Relaxed structures: I4/mmm WSi2(001) on Cmme Pb2OClF(010)

13 cells of WSi2(001) on 4 of Pb2OClF(010), with [2-30] along [100]; the film is strained by −0.7% and −0.9% in the plane and +0.5% along its normal. The learned potential PET-MAD placed the film on the substrate, for up to three pairs of terminations. DFT then relaxed up to 6 Å on each side of the interface, with the rest of the substrate held and the rest of the film rigid, and the same atoms of each slab alone.

The interface (24 Cl, 24 F, 24 O, 48 Pb, 78 Si and 39 W atoms), relaxed in r2SCAN+rVV10:
237
Lattice="11.4531 0 0 0 11.4691 0 0 0 44.8" pbc="T T F"
Cl 0.005 4.505 7.258
Cl 5.731 4.505 7.258
Cl 0.005 10.239 7.258
Cl 5.731 10.239 7.258
Pb 0 1.211 8.682
Pb 5.726 1.211 8.682
Pb 2.863 4.424 8.732
Pb 8.589 4.424 8.732
Pb 0 6.945 8.682
Pb 5.726 6.945 8.682
Pb 2.863 10.158 8.732
Pb 8.589 10.158 8.732
O 1.449 0.045 10.016
O 4.272 0.05 10.014
O 7.176 0.045 10.016
O 9.999 0.05 10.014
F 1.478 2.909 10.039
F 4.249 2.906 10.042
F 7.204 2.909 10.039
F 9.976 2.906 10.042
O 1.449 5.78 10.016
O 4.272 5.784 10.014
O 7.176 5.78 10.016
O 9.999 5.784 10.014
F 1.478 8.644 10.039
F 4.249 8.641 10.042
F 7.204 8.644 10.039
F 9.976 8.641 10.042
Pb 2.86 1.296 11.348
Pb 8.586 1.296 11.348
Pb 5.723 4.495 11.3
Pb 11.45 4.495 11.3
Pb 2.86 7.03 11.348
Pb 8.586 7.03 11.348
Pb 5.723 10.23 11.3
Pb 11.45 10.23 11.3
Cl 0 1.28 13.175
Cl 5.726 1.28 13.175
Cl 2.863 4.455 13.175
Cl 8.59 4.455 13.175
Cl 0 7.014 13.175
Cl 5.726 7.014 13.175
Cl 2.863 10.19 13.175
Cl 8.59 10.19 13.175
Pb 2.863 1.272 14.989
Pb 8.59 1.272 14.989
Pb 0 4.463 14.989
Pb 5.726 4.463 14.989
Pb 2.863 7.007 14.989
Pb 8.59 7.007 14.989
Pb 0 10.197 14.989
Pb 5.726 10.197 14.989
O 1.432 0 16.291
O 4.295 0 16.291
O 7.158 0 16.291
O 10.021 0 16.291
F 1.432 2.867 16.291
F 4.295 2.867 16.291
F 7.158 2.867 16.291
F 10.021 2.867 16.291
O 1.432 5.735 16.291
O 4.295 5.735 16.291
O 7.158 5.735 16.291
O 10.021 5.735 16.291
F 1.432 8.602 16.291
F 4.295 8.602 16.291
F 7.158 8.602 16.291
F 10.021 8.602 16.291
Pb 0 1.272 17.594
Pb 5.726 1.272 17.594
Pb 2.863 4.463 17.594
Pb 8.59 4.463 17.594
Pb 0 7.007 17.594
Pb 5.726 7.007 17.594
Pb 2.863 10.197 17.594
Pb 8.59 10.197 17.594
Cl 2.863 1.28 19.408
Cl 8.59 1.28 19.408
Cl 0 4.455 19.408
Cl 5.726 4.455 19.408
Cl 2.863 7.014 19.408
Cl 8.59 7.014 19.408
Cl 0 10.19 19.408
Cl 5.726 10.19 19.408
Pb 2.846 4.435 21.109
Pb 8.504 4.433 21.208
Pb 11.321 6.92 21.242
Pb 5.666 7.082 21.232
Pb 2.965 10.179 21.223
Pb 0.099 1.11 21.285
Pb 5.897 1.278 21.273
Pb 8.658 10.164 21.446
F 1.545 2.765 22.429
F 10.07 2.783 22.38
F 4.408 2.921 22.398
O 1.338 5.607 22.409
O 4.188 5.786 22.408
F 1.387 8.509 22.43
O 7.076 5.773 22.478
O 4.431 11.461 22.478
F 7.237 2.947 22.634
O 9.904 5.628 22.582
F 4.235 8.656 22.635
O 1.582 11.36 22.612
O 7.283 0.04 22.73
F 7.113 8.653 22.73
O 10.142 11.359 22.741
F 9.947 8.515 22.772
Pb 11.438 4.28 23.726
Pb 3.048 1.296 23.811
Pb 5.614 4.58 23.806
Pb 2.704 6.949 23.751
Pb 8.491 6.852 23.95
Pb 8.74 1.339 23.977
Pb 0.178 10.08 23.962
Pb 5.727 10.274 23.963
Cl 0.438 1.451 25.08
Cl 5.815 1.889 25.069
Cl 11.414 6.787 25.097
Cl 5.321 7.273 25.084
Si 2.895 4.364 26.824
Si 3.65 11.273 26.948
Si 9.826 3.513 27.019
Si 7.402 5.109 26.974
Si 2.094 8.85 27.017
Si 8.221 0.714 27.116
Si 10.76 10.482 27.143
Si 1.097 1.711 27.222
Si 5.505 2.517 27.207
Si 0.293 6.114 27.23
Si 4.686 6.939 27.218
Si 9.036 7.866 27.2
Si 6.443 9.664 27.181
W 3.317 2.11 28.398
W 7.734 2.965 28.442
W 0.684 3.895 28.409
W 5.111 4.746 28.393
W 9.499 5.661 28.442
W 2.468 6.54 28.408
W 4.234 9.186 28.441
W 1.539 10.949 28.441
W 5.967 0.34 28.461
W 10.356 1.239 28.459
W 6.874 7.406 28.465
W 11.265 8.318 28.457
W 8.615 10.049 28.469
Si 2.896 4.324 29.632
Si 8.158 0.778 29.717
Si 1.119 1.677 29.739
Si 5.532 2.55 29.736
Si 9.946 3.45 29.68
Si 7.288 5.188 29.675
Si 0.249 6.101 29.74
Si 4.665 6.971 29.738
Si 9.081 7.853 29.73
Si 2.022 8.732 29.678
Si 6.421 9.599 29.726
Si 10.805 10.518 29.72
Si 3.756 11.394 29.673
Si 5.966 0.346 31.01
Si 10.369 1.241 31.01
Si 3.328 2.122 30.996
Si 7.743 3.003 31.005
Si 0.694 3.885 30.996
Si 5.09 4.761 30.995
Si 9.49 5.637 31.007
Si 2.455 6.524 30.996
Si 6.864 7.401 31.009
Si 11.27 8.303 31.009
Si 4.205 9.184 31.006
Si 8.617 10.058 31.021
Si 1.575 10.933 31.007
W 8.177 0.794 32.326
W 1.129 1.676 32.326
W 5.534 2.558 32.326
W 9.939 3.44 32.326
W 2.891 4.322 32.326
W 7.296 5.205 32.326
W 0.248 6.087 32.326
W 4.653 6.969 32.326
W 9.058 7.851 32.326
W 2.01 8.734 32.326
W 6.415 9.616 32.326
W 10.82 10.498 32.326
W 3.772 11.38 32.326
Si 5.976 0.351 33.622
Si 10.381 1.233 33.622
Si 3.333 2.115 33.622
Si 7.738 2.998 33.622
Si 0.69 3.88 33.622
Si 5.095 4.762 33.622
Si 9.5 5.644 33.622
Si 2.452 6.527 33.622
Si 6.857 7.409 33.622
Si 11.262 8.291 33.622
Si 4.214 9.173 33.622
Si 8.619 10.056 33.622
Si 1.571 10.938 33.622
Si 8.18 0.791 34.933
Si 1.132 1.673 34.933
Si 5.537 2.555 34.933
Si 9.942 3.438 34.933
Si 2.894 4.32 34.933
Si 7.299 5.202 34.933
Si 0.251 6.085 34.933
Si 4.656 6.967 34.933
Si 9.061 7.849 34.933
Si 2.013 8.731 34.933
Si 6.418 9.614 34.933
Si 10.823 10.496 34.933
Si 3.775 11.378 34.933
W 5.977 0.351 36.182
W 10.382 1.234 36.182
W 3.334 2.116 36.182
W 7.739 2.998 36.182
W 0.691 3.88 36.182
W 5.096 4.763 36.182
W 9.501 5.645 36.182
W 2.453 6.527 36.182
W 6.858 7.409 36.182
W 11.263 8.292 36.182
W 4.215 9.174 36.182
W 8.62 10.056 36.182
W 1.572 10.938 36.182
Si 8.183 0.793 37.479
Si 1.135 1.675 37.479
Si 5.54 2.558 37.479
Si 9.945 3.44 37.479
Si 2.897 4.322 37.479
Si 7.302 5.204 37.479
Si 0.254 6.087 37.479
Si 4.659 6.969 37.479
Si 9.064 7.851 37.479
Si 2.016 8.733 37.479
Si 6.421 9.616 37.479
Si 10.826 10.498 37.479
Si 3.778 11.38 37.479

The strained slab of I4/mmm WSi2(001) alone (78 Si and 39 W atoms), relaxed in r2SCAN+rVV10:
117
Lattice="11.4531 0 0 0 11.4691 0 0 0 24" pbc="T T F"
Si 8.191 0.762 6.836
Si 1.143 1.644 6.836
Si 5.548 2.527 6.836
Si 9.953 3.409 6.836
Si 2.905 4.291 6.836
Si 7.31 5.173 6.836
Si 0.262 6.056 6.836
Si 4.667 6.938 6.836
Si 9.072 7.82 6.836
Si 2.024 8.702 6.836
Si 6.429 9.585 6.836
Si 10.834 10.467 6.836
Si 3.786 11.349 6.836
W 5.988 0.321 8.113
W 10.393 1.203 8.113
W 3.345 2.086 8.113
W 7.75 2.968 8.113
W 0.702 3.85 8.113
W 5.107 4.732 8.113
W 9.512 5.614 8.113
W 2.464 6.497 8.113
W 6.869 7.379 8.113
W 11.274 8.261 8.113
W 4.226 9.143 8.113
W 8.631 10.026 8.113
W 1.583 10.908 8.113
Si 8.191 0.762 9.384
Si 1.143 1.645 9.384
Si 5.548 2.527 9.384
Si 9.953 3.409 9.384
Si 2.905 4.291 9.384
Si 7.31 5.173 9.384
Si 0.262 6.056 9.384
Si 4.667 6.938 9.384
Si 9.072 7.82 9.384
Si 2.023 8.702 9.384
Si 6.429 9.585 9.384
Si 10.834 10.467 9.384
Si 3.786 11.349 9.384
Si 5.987 0.322 10.677
Si 10.393 1.204 10.677
Si 3.345 2.086 10.677
Si 7.75 2.969 10.677
Si 0.701 3.851 10.677
Si 5.106 4.733 10.677
Si 9.512 5.615 10.677
Si 2.463 6.498 10.677
Si 6.869 7.38 10.677
Si 11.274 8.262 10.677
Si 4.226 9.144 10.677
Si 8.63 10.027 10.677
Si 1.583 10.909 10.677
W 8.19 0.763 11.999
W 1.142 1.645 11.999
W 5.547 2.528 11.999
W 9.952 3.41 11.999
W 2.904 4.292 11.999
W 7.309 5.174 11.999
W 0.261 6.057 11.999
W 4.666 6.939 11.999
W 9.071 7.821 11.999
W 2.023 8.703 11.999
W 6.428 9.586 11.999
W 10.833 10.468 11.999
W 3.785 11.35 11.999
Si 5.989 0.321 13.296
Si 10.394 1.203 13.296
Si 3.346 2.085 13.296
Si 7.751 2.967 13.296
Si 0.703 3.85 13.296
Si 5.108 4.732 13.296
Si 9.513 5.614 13.296
Si 2.465 6.496 13.296
Si 6.87 7.379 13.296
Si 11.275 8.261 13.296
Si 4.227 9.143 13.296
Si 8.632 10.025 13.296
Si 1.584 10.908 13.296
Si 8.193 0.761 14.606
Si 1.145 1.643 14.606
Si 5.55 2.525 14.606
Si 9.955 3.408 14.606
Si 2.907 4.29 14.606
Si 7.312 5.172 14.606
Si 0.264 6.054 14.606
Si 4.669 6.937 14.606
Si 9.074 7.819 14.606
Si 2.026 8.701 14.606
Si 6.431 9.583 14.606
Si 10.836 10.465 14.606
Si 3.788 11.348 14.606
W 5.99 0.321 15.856
W 10.395 1.203 15.856
W 3.347 2.086 15.856
W 7.752 2.968 15.856
W 0.704 3.85 15.856
W 5.109 4.732 15.856
W 9.514 5.614 15.856
W 2.466 6.497 15.856
W 6.871 7.379 15.856
W 11.276 8.261 15.856
W 4.228 9.143 15.856
W 8.633 10.026 15.856
W 1.585 10.908 15.856
Si 8.196 0.763 17.153
Si 1.148 1.645 17.153
Si 5.553 2.527 17.153
Si 9.958 3.41 17.153
Si 2.91 4.292 17.153
Si 7.315 5.174 17.153
Si 0.267 6.056 17.153
Si 4.672 6.939 17.153
Si 9.077 7.821 17.153
Si 2.029 8.703 17.153
Si 6.434 9.585 17.153
Si 10.839 10.468 17.153
Si 3.791 11.35 17.153
